Relaxed structures: Cmc21 HfGeTe4(010) on I-42d CuInS2(110)

2 cells of HfGeTe4(010) on 2 of CuInS2(110), with [100] along [1-10]; the film is strained by +0.6% and −2.3% in the plane and +1.0% along its normal. The learned potential PET-MAD placed the film on the substrate, for up to three pairs of terminations. DFT then relaxed up to 6 Å on each side of the interface, with the rest of the substrate held and the rest of the film rigid, and the same atoms of each slab alone.

The interface (24 Cu, 12 Ge, 12 Hf, 24 In, 48 S and 48 Te atoms), relaxed in r2SCAN+rVV10:
168
Lattice="4.4591 6.3681 0 -9.0945 6.3681 0 0 0 60.48" pbc="T T F"
S 1.046 3.769 6.504
S -1.272 10.137 6.504
S -1.075 0.843 6.627
S -3.393 7.211 6.627
In -5.427 5.997 7.236
In 1.35 5.997 7.236
Cu -0.854 2.984 7.304
Cu -3.172 9.352 7.304
Cu -4.719 3.312 8.486
Cu 2.058 3.312 8.486
S -2.435 3.916 8.573
S -4.753 10.284 8.573
In -9.027 6.399 8.653
In -2.251 6.399 8.653
S -6.765 7.344 8.793
S 0.012 7.344 8.793
S -5.639 4.064 10.478
S 1.138 4.064 10.478
In -1.183 3.179 10.587
Cu -5.688 6.367 10.587
Cu 1.089 6.367 10.587
In -3.501 9.547 10.587
S -3.504 7.072 10.712
S 3.273 7.072 10.712
S -6.908 7.072 12.424
S -0.131 7.072 12.424
Cu 0 0 12.537
In -4.547 3.184 12.537
In 2.229 3.184 12.537
Cu -2.318 6.368 12.537
S -2.231 4.072 12.65
S -4.549 10.441 12.65
S -1.072 0.888 14.368
S -3.39 7.256 14.368
Cu -1.159 3.184 14.481
In -5.706 6.368 14.481
In 1.071 6.368 14.481
Cu -3.477 9.552 14.481
S 1.028 3.888 14.593
S -1.29 10.256 14.593
S -2.36 3.888 16.311
S -4.678 10.256 16.311
In 0 0 16.424
Cu -4.547 3.184 16.424
Cu 2.23 3.184 16.424
In -2.318 6.368 16.424
S -6.778 7.256 16.537
S -0.001 7.257 16.537
S -5.619 4.072 18.255
S 1.157 4.073 18.255
In -1.159 3.184 18.368
Cu -5.706 6.368 18.368
Cu 1.071 6.368 18.368
In -3.477 9.552 18.368
S -3.519 7.072 18.48
S 3.257 7.072 18.48
S -6.908 7.072 20.198
S -0.131 7.072 20.198
Cu 0 0 20.311
In -4.547 3.184 20.311
In 2.23 3.184 20.311
Cu -2.318 6.368 20.311
S -2.231 4.072 20.424
S -4.549 10.441 20.424
S -1.072 0.888 22.142
S -3.39 7.256 22.142
Cu -1.159 3.184 22.255
In -5.706 6.368 22.255
In 1.071 6.368 22.255
Cu -3.477 9.552 22.255
S 1.028 3.888 22.367
S -1.29 10.256 22.367
S -2.348 3.877 24.084
S -4.676 10.263 24.078
Cu -4.527 3.178 24.179
Cu 2.226 3.201 24.224
In -2.326 6.351 24.189
In 4.443 6.376 24.198
S -6.789 7.264 24.321
S -0.016 7.255 24.315
S -5.56 4.133 25.995
S 1.117 4.159 26.006
In -3.375 9.58 26.093
In -1.176 3.215 26.183
S -3.573 7.104 26.209
S 3.173 7.093 26.22
Cu -5.804 6.438 26.286
Cu 0.929 6.471 26.276
In -6.621 9.174 27.513
Cu -4.39 12.509 27.512
Cu -2.089 6.318 27.699
In 0.064 9.387 27.895
S -4.57 10.369 28.135
S -2.207 4.11 28.22
S -6.916 6.912 28.209
S -0.057 7.018 28.221
Te -5.883 4.312 30.172
Te -3.62 7.453 30.166
Te -3.959 2.912 31.588
Te -1.698 6.083 31.561
Te -7 7.455 31.826
Te -4.784 10.617 31.827
Hf -4.495 5.718 32.394
Hf -2.301 8.854 32.39
Te -0.678 3.008 33.525
Te 1.553 6.194 33.524
Ge -8.47 6.096 33.595
Ge -6.228 9.266 33.615
Ge -2.796 4.497 34.317
Ge -0.574 7.671 34.316
Te -6.347 4.607 34.376
Te -4.106 7.787 34.428
Hf -1.087 0.921 35.548
Hf 1.144 4.106 35.547
Te -3.572 2.66 36.092
Te -1.342 5.844 36.092
Te -7.37 7.687 36.401
Te -5.14 10.871 36.401
Te -0.231 2.703 37.741
Te 1.999 5.887 37.741
Te -4.778 5.887 38.374
Te -2.548 9.072 38.374
Te -2.833 4.485 39.713
Te -0.603 7.669 39.713
Te -8.118 5.854 40.026
Te -5.888 9.038 40.026
Hf -5.644 4.121 40.561
Hf -3.415 7.305 40.561
Te -1.794 1.432 41.712
Te 0.435 4.616 41.712
Ge -7.351 7.678 41.803
Ge -5.122 10.862 41.803
Ge -3.925 2.89 42.494
Ge -1.696 6.074 42.494
Te -5.227 6.205 42.585
Te -2.997 9.389 42.585
Hf 0.023 2.531 43.733
Hf 2.253 5.715 43.733
Te -2.457 4.252 44.271
Te -0.228 7.436 44.271
Te -8.484 6.095 44.581
Te -6.255 9.279 44.581
Te -1.346 1.111 45.92
Te 0.884 4.295 45.92
Te -5.892 4.295 46.554
Te -3.663 7.479 46.554
Te -3.947 2.893 47.893
Te -1.718 6.077 47.893
Te -7.003 7.446 48.206
Te -4.774 10.63 48.206
Hf -4.53 5.713 48.741
Hf -2.3 8.897 48.741
Te -0.691 3.022 49.857
Te 1.539 6.206 49.857
Ge -8.465 6.097 49.976
Ge -6.235 9.281 49.976
Ge -2.812 4.499 50.66
Ge -0.583 7.683 50.66
Te -6.353 4.617 50.763
Te -4.123 7.801 50.763
Hf -1.086 0.926 51.877
Hf 1.143 4.11 51.877
Te -3.593 2.674 52.44
Te -1.364 5.858 52.44
Te -7.37 7.696 52.78
Te -5.14 10.88 52.78
Te -0.277 2.734 54.028
Te 1.953 5.918 54.028

The strained slab of Cmc21 HfGeTe4(010) alone (12 Ge, 12 Hf and 48 Te atoms), relaxed in r2SCAN+rVV10:
72
Lattice="4.4591 6.3681 0 -9.0945 6.3681 0 0 0 38.4" pbc="T T F"
Te -5.938 4.315 7.301
Te -3.708 7.499 7.301
Te -3.943 2.918 8.549
Te -1.713 6.102 8.549
Te -7.005 7.434 8.885
Te -4.775 10.618 8.885
Hf -4.515 5.691 9.458
Hf -2.285 8.875 9.458
Te -0.675 3.003 10.582
Te 1.554 6.187 10.582
Ge -8.461 6.08 10.666
Ge -6.232 9.264 10.666
Ge -2.794 4.485 11.366
Ge -0.565 7.669 11.366
Te -6.345 4.601 11.476
Te -4.115 7.785 11.476
Hf -1.084 0.917 12.602
Hf 1.145 4.101 12.602
Te -3.567 2.653 13.142
Te -1.337 5.837 13.142
Te -7.364 7.68 13.451
Te -5.135 10.864 13.451
Te -0.225 2.696 14.791
Te 2.004 5.88 14.791
Te -4.772 5.88 15.424
Te -2.543 9.065 15.424
Te -2.827 4.479 16.763
Te -0.598 7.663 16.763
Te -8.113 5.847 17.076
Te -5.883 9.031 17.076
Hf -5.639 4.114 17.611
Hf -3.409 7.298 17.611
Te -1.789 1.425 18.762
Te 0.44 4.609 18.762
Ge -7.346 7.671 18.853
Ge -5.116 10.855 18.853
Ge -3.92 2.883 19.544
Ge -1.69 6.067 19.544
Te -5.221 6.198 19.634
Te -2.992 9.382 19.634
Hf 0.028 2.524 20.783
Hf 2.258 5.708 20.783
Te -2.452 4.245 21.321
Te -0.222 7.429 21.321
Te -8.479 6.088 21.631
Te -6.249 9.272 21.631
Te -1.34 1.104 22.971
Te 0.889 4.288 22.971
Te -5.887 4.288 23.604
Te -3.657 7.473 23.604
Te -3.942 2.886 24.943
Te -1.712 6.071 24.943
Te -6.998 7.439 25.256
Te -4.768 10.623 25.256
Hf -4.524 5.706 25.791
Hf -2.295 8.89 25.791
Te -0.685 3.015 26.907
Te 1.544 6.199 26.907
Ge -8.459 6.09 27.026
Ge -6.23 9.274 27.026
Ge -2.807 4.492 27.709
Ge -0.577 7.676 27.709
Te -6.348 4.61 27.813
Te -4.118 7.794 27.813
Hf -1.081 0.919 28.927
Hf 1.149 4.103 28.927
Te -3.588 2.667 29.49
Te -1.358 5.851 29.49
Te -7.364 7.689 29.83
Te -5.135 10.873 29.83
Te -0.272 2.727 31.078
Te 1.958 5.911 31.078
